Relaxed structures from a DFT study of an In dangling bond (backed by two P and one O) near the interface of Al2O3 on In-terminated InP(001)

They can include metastable forms and reference structures, such as a clean host or a free molecule. Learned potentials proposed many of the starting structures, and made any amorphous part.

A reaction's end (Al58H3In56O98P48, charge +1), relaxed in r2SCAN:
263
Lattice="11.8136 0 0 0 11.8136 0 0.3338 0.4991 31.6408" pbc="T T T"
In 6.463 5.735 0.005
In 0.51 0.136 0.089
O 7.907 10.856 0.112
In 8.985 3.064 0.155
In 2.765 3.321 0.229
In 11.497 6.312 0.172
In 6.072 0.042 0.43
In 8.935 9.241 0.932
In 2.942 9.092 1.01
P 4.523 4.77 1.537
P 7.411 1.787 1.698
P 10.287 4.657 1.696
P 1.548 1.728 1.824
P 1.355 7.415 1.842
P 7.316 7.501 1.768
P 10.653 10.794 1.872
P 4.553 10.65 2.04
In 5.895 3.289 3.135
In 8.965 0.323 3.203
In 11.823 3.21 3.185
In 3.064 6.079 3.212
In 8.847 6.103 3.252
In 0.053 9.117 3.318
In 2.977 0.344 3.386
In 5.976 9.001 3.37
P 4.544 1.794 4.738
P 10.368 1.79 4.746
P 1.546 4.632 4.683
P 7.378 4.651 4.733
P 10.363 7.591 4.71
P 7.505 10.583 4.679
P 4.419 7.592 4.777
P 1.556 10.571 4.79
In 6.003 0.239 6.162
In 11.843 0.262 6.184
In 3.006 3.199 6.21
In 8.88 3.218 6.222
In 0.076 6.135 6.158
In 5.944 6.136 6.221
In 8.929 9.099 6.193
In 3.007 9.109 6.267
P 1.527 1.716 7.673
P 7.436 1.71 7.693
P 4.47 4.668 7.698
P 10.395 4.687 7.665
P 1.513 7.614 7.688
P 7.431 7.637 7.668
P 4.514 10.601 7.678
P 10.389 10.581 7.672
In 3.008 0.245 9.144
In 11.858 3.194 9.137
In 8.925 6.17 9.133
In 11.851 9.101 9.146
In 8.92 0.234 9.153
In 5.954 3.193 9.154
In 2.998 6.146 9.153
In 5.964 9.107 9.153
P 4.471 1.728 10.633
P 10.402 1.708 10.632
P 1.5 4.691 10.622
P 7.448 4.688 10.607
P 4.496 7.603 10.624
P 10.394 7.623 10.644
P 1.508 10.588 10.617
P 7.444 10.571 10.633
In 2.965 9.063 12.035
In 11.856 0.229 12.134
In 5.984 0.266 12.079
In 2.976 3.217 12.067
In 8.934 3.22 12.065
In 5.991 6.149 12.113
In 11.86 6.147 12.133
In 8.908 9.088 12.103
P 4.463 10.542 13.449
P 7.465 1.768 13.546
P 1.49 1.788 13.576
P 10.392 4.65 13.615
P 4.475 4.663 13.555
P 1.517 7.646 13.608
P 7.494 7.588 13.625
P 10.351 10.556 13.61
In 3.024 0.244 14.865
In 5.982 9.166 14.934
In 8.915 0.302 15.042
In 5.925 3.169 15.02
In 3.007 6.13 15.018
In 8.961 6.092 15.145
In 11.763 9.022 15.102
In 11.829 3.202 15.153
P 1.407 10.745 16.343
P 4.64 1.45 16.415
P 4.601 7.598 16.429
P 7.294 10.744 16.441
P 7.398 4.584 16.586
P 1.575 4.698 16.564
P 10.396 1.654 16.663
P 10.509 7.433 16.732
In 2.972 9.144 17.435
In 8.834 9.102 17.523
In 3.03 2.904 17.587
In 6.316 6.437 17.928
In 8.735 2.95 18.073
In 0.325 0.405 18.159
O 1.483 7.982 18.341
In 0.545 6.158 18.444
In 6.022 12.092 18.393
O 7.32 8.08 18.593
O 1.503 2.009 18.749
O 7.689 1.394 19.145
O 4.369 3.309 19.139
H 9.303 4.03 19.345
O 2.646 10.174 19.303
O 8.585 10.241 19.338
O 3.233 5.993 19.646
Al 1.282 9.018 19.731
O 4.342 0.658 19.766
O 5.599 10.201 19.779
O 0.631 4.568 19.904
Al 4.482 4.847 19.919
O 5.958 5.844 19.94
Al 7.119 9.274 19.894
O 11.381 9.336 19.975
O 11.506 11.769 20.088
Al 1.105 2.897 20.2
Al 10.054 10.643 20.307
Al 3.963 10.82 20.319
O 11.705 6.947 20.611
Al 4.316 2.214 20.702
H 8.715 3.631 20.773
Al 7.879 1.39 20.934
O 11.447 2.416 21.031
Al 3.003 6.805 21.142
O 2.222 8.34 21.089
O 6.233 2.337 21.17
O 2.533 2.872 21.229
O 9.469 0.431 21.325
Al 0.395 5.499 21.376
O 7.109 8.222 21.37
O 4.554 4.076 21.541
Al 6.119 6.731 21.512
Al 10.928 8.332 21.486
O 8.734 3.039 21.558
O 9.519 9.527 21.587
Al 11.369 0.73 21.778
O 3.184 10.63 21.997
O 2.042 5.629 22.137
O 4.462 6.897 22.124
O 7.224 11.977 22.116
Al 10.42 3.231 22.202
O 4.244 1.191 22.336
Al 6.156 3.78 22.302
O 10.907 4.895 22.419
O 1.212 0.844 22.576
Al 2.942 4.048 22.595
O 6.783 5.435 22.558
O 9.82 7.372 22.621
Al 2.123 9.247 22.629
Al 8.425 8.56 22.666
O 0.298 9.056 22.668
Al 5.897 1.051 22.857
Al 8.909 11.521 23.004
Al 2.839 12.11 23
O 10.795 11.448 23.2
O 10.978 2.272 23.512
O 6.409 2.667 23.622
Al 10.185 6.031 23.674
O 1.553 3.685 23.778
O 4.15 4.683 23.837
O 2.833 8.074 23.783
O 8.481 9.985 23.841
Al 1.02 1.974 24.001
Al 3.767 6.531 23.961
O 7.561 7.697 24.006
Al 11.73 10.211 23.983
O 8.765 1.152 24.121
O 1.75 10.312 24.236
Al 7.144 6.021 24.262
O 8.855 5.176 24.426
O 2.763 1.208 24.55
O 6.11 0.404 24.589
O 11.67 6.342 24.608
Al 7.265 1.724 24.834
O 5.267 6.814 24.849
Al 1.12 5.074 24.885
Al 10.237 1.624 25.131
Al 2.359 8.95 25.254
Al 8.127 8.95 25.28
O 12.026 1.375 25.446
Al 4.964 4.552 25.422
O 6.711 4.747 25.419
O 2.592 5.89 25.354
O 10.947 9.553 25.412
O 6.313 9.545 25.568
O 9.4 7.568 25.739
Al 8.453 4.127 25.902
Al 11.321 7.755 25.886
O 10.157 3.314 25.983
Al 3.65 1.377 26.088
O 4.556 2.953 26.144
Al 5.366 8.145 26.053
Al 6.038 11.213 26.07
O 7.768 2.498 26.265
O 1.203 8.293 26.382
O 3.69 8.718 26.364
O 9.665 0.451 26.477
O 0.999 4.256 26.465
O 4.523 11.785 26.739
O 8.543 9.711 26.886
Al 10.222 10.508 26.896
Al 0.718 0.948 27.037
O 4.454 5.315 27.03
Al 2.58 5.052 27.169
O 11.054 6.523 27.205
Al 9.289 6.638 27.24
O 6.524 7.435 27.236
O 2.356 1.423 27.328
Al 11.365 3.575 27.261
O 12.018 11.149 27.258
O 8.606 5.042 27.438
O 6.897 12.077 27.4
Al 8.381 1.281 27.611
Al 2.562 8.067 27.763
Al 4.786 3.622 27.917
O 11.491 1.976 28.055
O 1.887 6.405 28.103
Al 5.524 6.319 28.282
Al 7.617 8.855 28.251
O 3.046 3.771 28.392
O 10.766 9.411 28.421
Al 5.358 12.127 28.544
O 4.864 2.041 28.621
Al 12.048 6.122 28.571
O 4.119 7.528 28.555
O 6.034 9.684 28.585
O 6.129 4.616 28.653
O 8.803 7.471 28.656
O 8.533 2.672 28.772
O 11.642 4.417 28.832
Al 0.369 10.342 28.794
Al 7.86 4.254 28.92
O 1.966 9.503 28.863
Al 3.045 1.898 28.965
O 9.196 12.114 29.031
O 3.66 11.924 29.343
Al 10.64 1.211 29.444
Al 5.143 8.556 29.567
Al 9.97 8.392 29.684
O 11.437 7.107 29.812
O 8.428 9.537 29.757
O 6.112 7.105 29.919
O 11.769 11.694 29.914
Al 2.99 10.486 29.981
Al 8.036 11.207 30.007
O 6.431 12.006 30.019
O 1.71 2.136 30.15
Al 0.552 3.488 30.193
O 8.117 4.849 30.613
O 10.894 2.479 30.739
O 4.153 9.369 30.718
H 4.263 2.983 30.864
O 1.276 4.743 31.193
O 10.356 8.459 31.429
O 2.091 10.825 31.441

A reaction's end (Al58H3In56O98P48, charge +1), relaxed in r2SCAN:
263
Lattice="11.8136 0 0 0 11.8136 0 0.3338 0.4991 31.6408" pbc="T T T"
In 6.461 5.717 0.001
In 0.503 0.137 0.069
O 7.903 10.849 0.101
In 8.989 3.06 0.159
In 2.758 3.321 0.22
In 11.5 6.307 0.172
In 6.074 0.036 0.424
In 8.933 9.236 0.923
In 2.937 9.089 1.001
P 4.524 4.758 1.539
P 7.414 1.778 1.699
P 10.292 4.652 1.699
P 1.548 1.72 1.812
P 1.359 7.41 1.843
P 7.319 7.49 1.763
P 10.654 10.787 1.864
P 4.555 10.641 2.033
In 5.897 3.279 3.138
In 8.969 0.313 3.203
In 11.828 3.2 3.184
In 3.069 6.072 3.214
In 8.849 6.096 3.254
In 0.053 9.112 3.315
In 2.978 0.337 3.379
In 5.979 8.991 3.365
P 4.546 1.782 4.739
P 10.375 1.778 4.747
P 1.552 4.621 4.684
P 7.384 4.64 4.737
P 10.367 7.582 4.712
P 7.509 10.571 4.679
P 4.426 7.583 4.779
P 1.561 10.563 4.789
In 6.008 0.227 6.164
In 11.849 0.251 6.189
In 3.012 3.189 6.214
In 8.888 3.204 6.225
In 0.081 6.125 6.161
In 5.949 6.126 6.226
In 8.933 9.089 6.197
In 3.012 9.1 6.268
P 1.535 1.704 7.679
P 7.445 1.695 7.697
P 4.477 4.656 7.704
P 10.406 4.672 7.67
P 1.522 7.6 7.692
P 7.439 7.625 7.675
P 4.523 10.587 7.683
P 10.397 10.568 7.678
In 3.018 0.233 9.149
In 11.871 3.183 9.149
In 8.933 6.152 9.136
In 8.929 0.221 9.163
In 5.965 3.18 9.159
In 3.008 6.134 9.162
In 5.971 9.094 9.162
In 11.86 9.086 9.152
P 4.486 1.712 10.638
P 10.412 1.696 10.642
P 1.518 4.677 10.638
P 7.455 4.676 10.618
P 4.506 7.589 10.638
P 10.407 7.598 10.646
P 1.521 10.572 10.623
P 7.456 10.555 10.646
In 2.977 9.052 12.049
In 11.872 0.216 12.139
In 5.996 0.255 12.092
In 3.003 3.203 12.083
In 8.944 3.21 12.077
In 5.999 6.134 12.13
In 11.873 6.131 12.148
In 8.918 9.056 12.104
P 4.479 10.528 13.465
P 1.513 1.771 13.581
P 7.478 1.758 13.56
P 4.499 4.644 13.588
P 10.407 4.633 13.633
P 1.531 7.631 13.625
P 7.506 7.568 13.645
P 10.368 10.524 13.597
In 3.049 0.238 14.881
In 8.927 0.258 15.024
In 3.012 6.108 15.04
In 5.997 9.153 14.956
In 5.964 3.163 15.063
In 11.78 9.019 15.113
In 11.844 3.17 15.162
In 8.975 6.071 15.166
P 4.646 1.457 16.443
P 4.62 7.571 16.444
P 1.439 10.729 16.36
P 7.284 10.758 16.453
P 10.432 1.574 16.626
P 1.559 4.693 16.587
P 7.446 4.57 16.657
P 10.496 7.451 16.748
In 2.986 9.111 17.452
In 8.824 9.13 17.543
In 3.047 2.927 17.615
In 6.331 6.44 17.969
In 8.787 2.875 18.061
In 0.366 0.378 18.19
In 6.015 0.311 18.441
In 0.478 6.178 18.437
O 1.483 7.966 18.363
O 7.306 8.114 18.611
O 1.472 2.052 18.776
O 7.728 1.371 19.158
O 4.378 3.317 19.165
H 9.717 3.685 19.31
O 2.64 10.166 19.304
O 8.593 10.266 19.362
O 3.297 5.977 19.68
Al 1.286 9.011 19.746
O 4.278 0.679 19.756
O 5.594 10.243 19.797
O 0.625 4.616 19.935
Al 7.113 9.307 19.916
Al 4.54 4.83 19.992
O 6.012 5.836 19.968
O 11.403 9.411 20.002
H 10.706 2.604 20.122
O 11.462 11.891 20.129
Al 1.167 2.98 20.206
Al 10.059 10.702 20.328
Al 3.938 10.844 20.321
O 11.674 6.984 20.625
Al 4.342 2.224 20.738
O 11.265 2.561 20.932
Al 7.88 1.428 20.967
O 6.191 2.19 21.127
O 2.219 8.333 21.102
Al 3.025 6.808 21.153
O 2.544 2.937 21.258
O 9.468 0.499 21.377
Al 0.368 5.543 21.417
O 7.108 8.249 21.384
Al 6.139 6.731 21.539
Al 10.918 8.379 21.5
O 4.689 4.023 21.587
O 9.52 9.591 21.615
O 8.448 3.089 21.716
Al 11.272 0.808 21.913
O 3.13 10.646 21.984
Al 6.582 3.691 22.139
O 2.04 5.655 22.144
O 4.478 6.91 22.143
O 7.229 11.951 22.135
O 4.21 1.17 22.339
Al 10.095 3.352 22.284
O 10.857 4.927 22.441
O 1.179 0.937 22.529
Al 3.01 4.092 22.608
O 6.838 5.448 22.555
O 9.816 7.423 22.632
Al 2.112 9.255 22.631
Al 8.413 8.588 22.677
O 0.293 9.076 22.683
Al 5.88 1.058 22.826
Al 8.863 11.521 23.028
Al 2.793 12.122 22.986
O 10.77 11.462 23.27
O 10.934 2.248 23.358
O 6.404 2.674 23.581
Al 10.163 6.094 23.707
O 1.546 3.728 23.768
O 2.836 8.111 23.797
O 4.096 4.744 23.882
O 8.47 9.988 23.87
Al 1.034 2.031 23.986
Al 3.766 6.567 23.998
O 7.566 7.699 24.013
Al 11.719 10.214 24.007
O 8.74 1.152 24.141
O 1.739 10.351 24.24
Al 7.129 6.024 24.253
O 8.86 5.157 24.407
O 2.725 1.23 24.534
O 6.078 0.421 24.581
O 11.674 6.378 24.603
Al 7.229 1.746 24.817
Al 1.122 5.111 24.881
O 5.278 6.849 24.856
Al 10.213 1.603 25.109
Al 8.121 8.941 25.293
Al 2.364 8.992 25.265
O 12.001 1.414 25.397
Al 4.981 4.516 25.393
O 6.719 4.751 25.417
O 2.561 5.954 25.391
O 10.94 9.545 25.425
O 6.317 9.555 25.578
O 9.409 7.543 25.722
O 10.155 3.304 25.935
Al 8.449 4.122 25.89
Al 11.336 7.764 25.895
Al 3.64 1.371 26.066
O 4.569 2.929 26.122
Al 5.368 8.161 26.069
Al 6.025 11.225 26.052
O 7.755 2.497 26.259
O 0.989 4.268 26.449
O 1.21 8.321 26.389
O 3.694 8.748 26.37
O 9.665 0.442 26.469
O 4.506 11.781 26.728
O 8.55 9.69 26.895
Al 10.216 10.503 26.901
Al 0.699 0.964 26.995
O 4.464 5.298 27.002
Al 11.351 3.584 27.235
Al 2.581 5.071 27.152
O 11.066 6.531 27.206
Al 9.301 6.631 27.237
O 6.541 7.434 27.235
O 12.018 11.16 27.232
O 2.34 1.427 27.3
O 8.63 5.028 27.43
O 6.885 12.073 27.391
Al 8.373 1.27 27.594
Al 2.564 8.072 27.756
Al 4.785 3.619 27.895
O 11.476 1.982 28.025
O 1.892 6.411 28.111
Al 5.535 6.305 28.262
Al 7.622 8.837 28.258
O 3.042 3.772 28.363
O 10.777 9.416 28.419
O 4.131 7.519 28.529
Al 5.35 12.131 28.536
O 4.854 2.042 28.61
O 6.141 4.603 28.628
Al 12.055 6.119 28.573
O 6.046 9.669 28.599
O 8.817 7.459 28.656
O 8.558 2.66 28.756
O 11.635 4.415 28.816
Al 0.377 10.358 28.775
Al 3.033 1.902 28.939
Al 7.872 4.239 28.909
O 1.968 9.509 28.853
O 9.189 12.098 29.013
O 3.652 11.926 29.329
Al 10.622 1.222 29.419
Al 5.143 8.539 29.564
Al 9.984 8.39 29.683
O 11.44 7.102 29.813
O 8.437 9.525 29.76
O 6.107 7.083 29.914
O 11.766 11.71 29.89
Al 2.992 10.486 29.972
Al 8.029 11.195 29.995
O 6.427 12.006 30.01
O 1.706 2.141 30.132
Al 0.545 3.489 30.178
O 8.117 4.831 30.606
O 10.889 2.48 30.724
O 4.146 9.356 30.707
H 4.258 3.013 30.839
O 1.27 4.744 31.18
O 10.366 8.457 31.43
O 2.091 10.827 31.431

A reaction's end (Al58H3In56O98P48, charge +1), relaxed in r2SCAN:
263
Lattice="11.8136 0 0 0 11.8136 0 0.3338 0.4991 31.6408" pbc="T T T"
In 6.443 5.723 -0.003
In 0.495 0.142 0.07
O 7.896 10.87 0.107
In 8.975 3.067 0.152
In 2.748 3.321 0.22
In 11.5 6.303 0.163
In 6.061 0.048 0.427
In 8.918 9.24 0.906
In 2.922 9.091 0.994
P 4.513 4.76 1.536
P 7.405 1.787 1.698
P 10.283 4.654 1.692
P 1.538 1.721 1.813
P 1.35 7.409 1.839
P 7.306 7.494 1.754
P 10.642 10.788 1.855
P 4.542 10.641 2.027
In 5.888 3.284 3.134
In 8.96 0.314 3.193
In 11.814 3.2 3.179
In 3.061 6.074 3.208
In 8.839 6.099 3.242
In 0.041 9.113 3.304
In 2.969 0.333 3.376
In 5.967 8.991 3.358
P 4.539 1.78 4.731
P 10.365 1.774 4.744
P 1.546 4.618 4.674
P 7.378 4.643 4.73
P 10.357 7.582 4.702
P 7.501 10.57 4.668
P 4.419 7.58 4.777
P 1.549 10.558 4.783
In 0.075 6.122 6.142
In 6.001 0.224 6.151
In 11.839 0.245 6.183
In 3.003 3.183 6.203
In 8.879 3.205 6.218
In 5.944 6.123 6.221
In 8.924 9.088 6.186
In 2.998 9.094 6.261
P 1.53 1.696 7.671
P 7.437 1.69 7.687
P 4.471 4.646 7.694
P 10.407 4.671 7.655
P 1.508 7.591 7.685
P 7.436 7.622 7.668
P 4.515 10.583 7.667
P 10.388 10.561 7.674
In 3.013 0.222 9.138
In 11.863 3.176 9.133
In 2.995 6.119 9.145
In 8.943 6.155 9.121
In 5.961 9.091 9.145
In 11.843 9.071 9.149
In 8.92 0.218 9.154
In 5.955 3.168 9.151
P 4.479 1.697 10.637
P 10.408 1.693 10.628
P 1.514 4.658 10.631
P 7.474 4.66 10.585
P 4.494 7.578 10.61
P 1.519 10.552 10.606
P 7.44 10.552 10.632
P 10.394 7.594 10.665
In 2.965 9.025 12.035
In 5.986 0.239 12.094
In 11.871 0.202 12.108
In 2.983 3.174 12.081
In 8.944 3.205 12.072
In 6.023 6.134 12.065
In 11.875 6.108 12.144
In 8.89 9.066 12.111
P 4.549 4.625 13.516
P 4.464 10.498 13.455
P 1.498 1.733 13.586
P 7.486 1.739 13.553
P 10.395 4.63 13.64
P 1.517 7.62 13.627
P 7.453 7.571 13.633
P 10.356 10.548 13.579
In 3.104 6.12 14.941
In 3.01 11.976 14.887
In 5.957 3.142 15.031
In 5.973 9.156 14.985
In 8.954 0.281 15.057
In 9.004 6.157 15.143
In 11.678 8.969 15.095
In 11.726 3.053 15.151
P 4.734 1.32 16.381
P 1.806 4.415 16.354
P 1.368 10.668 16.353
P 4.564 7.582 16.503
P 7.322 10.723 16.467
P 7.45 4.592 16.629
P 10.554 1.438 16.752
P 10.522 7.422 16.751
In 2.881 9.093 17.547
In 3.138 2.662 17.642
In 8.877 9.101 17.562
In 8.646 2.639 17.753
In 6.341 6.452 17.953
In 1.524 5.721 18.377
O 1.434 7.771 18.389
In 6.034 12.033 18.432
O 7.316 8.105 18.619
In 0.994 11.732 18.648
O 1.558 1.926 18.85
O 7.718 1.376 19.124
O 4.397 3.331 19.149
O 2.648 10.373 19.221
O 8.557 10.269 19.386
H 9.426 5.738 19.453
O 3.275 5.969 19.679
O 4.327 0.708 19.752
O 5.577 10.222 19.797
O 0.693 4.591 19.937
Al 0.824 8.357 19.893
Al 7.105 9.3 19.917
Al 4.569 4.814 20.002
H 9.031 5.37 19.967
O 5.984 5.873 19.956
O 11.143 9.249 19.955
Al 1.098 2.875 20.263
Al 3.951 10.878 20.326
O 11.591 11.674 20.301
Al 10.015 10.708 20.356
Al 4.365 2.239 20.757
Al 7.918 1.44 20.942
O 11.791 7.082 20.854
O 11.358 2.479 20.983
O 2.244 8.368 21.004
O 6.222 2.21 21.116
O 2.571 2.933 21.245
Al 3.047 6.844 21.198
O 9.49 0.503 21.319
Al 0.4 5.509 21.421
O 7.097 8.264 21.399
Al 6.161 6.735 21.54
O 8.499 3.11 21.63
O 4.71 4.037 21.587
Al 10.788 8.432 21.636
O 9.451 9.689 21.729
Al 11.324 0.827 21.874
O 3.152 10.666 21.974
Al 10.214 3.273 22.124
Al 6.661 3.691 22.127
O 2.078 5.653 22.127
O 4.504 6.921 22.127
O 7.252 11.958 22.109
O 4.241 1.173 22.343
O 10.836 4.927 22.367
O 6.872 5.459 22.547
O 1.209 0.928 22.57
Al 3.017 4.074 22.609
Al 2.096 9.295 22.563
O 9.723 7.432 22.659
Al 8.327 8.633 22.744
O 0.274 9.156 22.651
Al 5.914 1.067 22.82
Al 8.889 11.506 23.009
Al 2.818 12.136 23.018
O 10.772 11.516 23.279
O 10.93 2.304 23.421
O 6.451 2.685 23.565
Al 10.15 6.047 23.651
O 2.794 8.103 23.725
O 1.539 3.751 23.757
O 4.089 4.749 23.883
O 8.424 10.023 23.931
Al 1.007 2.054 23.982
Al 3.733 6.563 24.018
Al 11.737 10.285 24.013
O 8.745 1.147 24.122
O 7.509 7.727 24.058
O 1.758 10.367 24.215
Al 7.129 6.036 24.266
O 8.846 5.206 24.439
O 2.744 1.258 24.55
O 6.084 0.438 24.577
O 11.641 6.379 24.568
Al 7.253 1.749 24.811
Al 1.098 5.12 24.88
O 5.244 6.859 24.861
Al 10.218 1.632 25.082
Al 2.343 8.978 25.215
Al 8.092 8.968 25.343
O 12.008 1.429 25.411
Al 4.975 4.526 25.396
O 6.706 4.763 25.42
O 2.535 5.977 25.378
O 10.936 9.579 25.406
O 6.293 9.577 25.609
O 9.382 7.602 25.759
Al 8.447 4.138 25.897
Al 11.299 7.786 25.876
O 10.147 3.328 25.951
Al 3.637 1.39 26.082
O 4.566 2.945 26.133
Al 5.351 8.172 26.071
Al 6.022 11.253 26.057
O 7.753 2.512 26.254
O 3.667 8.753 26.328
O 0.984 4.283 26.449
O 1.187 8.327 26.35
O 9.663 0.471 26.465
O 4.506 11.802 26.741
O 8.537 9.733 26.928
Al 10.208 10.534 26.895
Al 0.697 0.981 27.004
O 4.444 5.314 26.998
Al 11.346 3.596 27.238
Al 2.569 5.083 27.155
O 11.051 6.539 27.186
Al 9.283 6.652 27.245
O 6.537 7.448 27.232
O 12.009 11.178 27.232
O 2.337 1.44 27.317
O 8.61 5.05 27.437
O 6.881 12.098 27.398
Al 8.374 1.291 27.59
Al 2.549 8.095 27.726
Al 4.772 3.635 27.899
O 11.478 2 28.036
O 1.881 6.435 28.096
Al 5.524 6.321 28.253
Al 7.624 8.861 28.282
O 3.031 3.791 28.372
O 10.773 9.426 28.415
O 4.125 7.552 28.493
Al 5.347 12.154 28.541
O 4.845 2.062 28.62
O 6.127 4.62 28.625
Al 12.043 6.139 28.555
O 6.051 9.683 28.625
O 8.809 7.476 28.672
O 8.545 2.678 28.758
O 11.632 4.435 28.814
O 1.962 9.527 28.832
Al 0.369 10.372 28.77
Al 7.856 4.254 28.909
Al 3.028 1.915 28.953
O 9.185 12.116 29.014
O 3.651 11.94 29.341
Al 10.619 1.235 29.421
Al 5.129 8.548 29.559
Al 9.988 8.403 29.687
O 11.44 7.117 29.804
O 8.446 9.545 29.783
O 6.076 7.085 29.913
O 11.761 11.721 29.889
Al 2.982 10.495 29.965
Al 8.025 11.217 29.999
O 6.424 12.028 30.014
O 1.7 2.157 30.142
Al 0.537 3.504 30.177
O 8.1 4.842 30.607
O 10.881 2.494 30.724
O 4.124 9.356 30.702
H 4.253 3.006 30.848
O 1.262 4.755 31.184
O 10.369 8.457 31.435
O 2.075 10.828 31.424
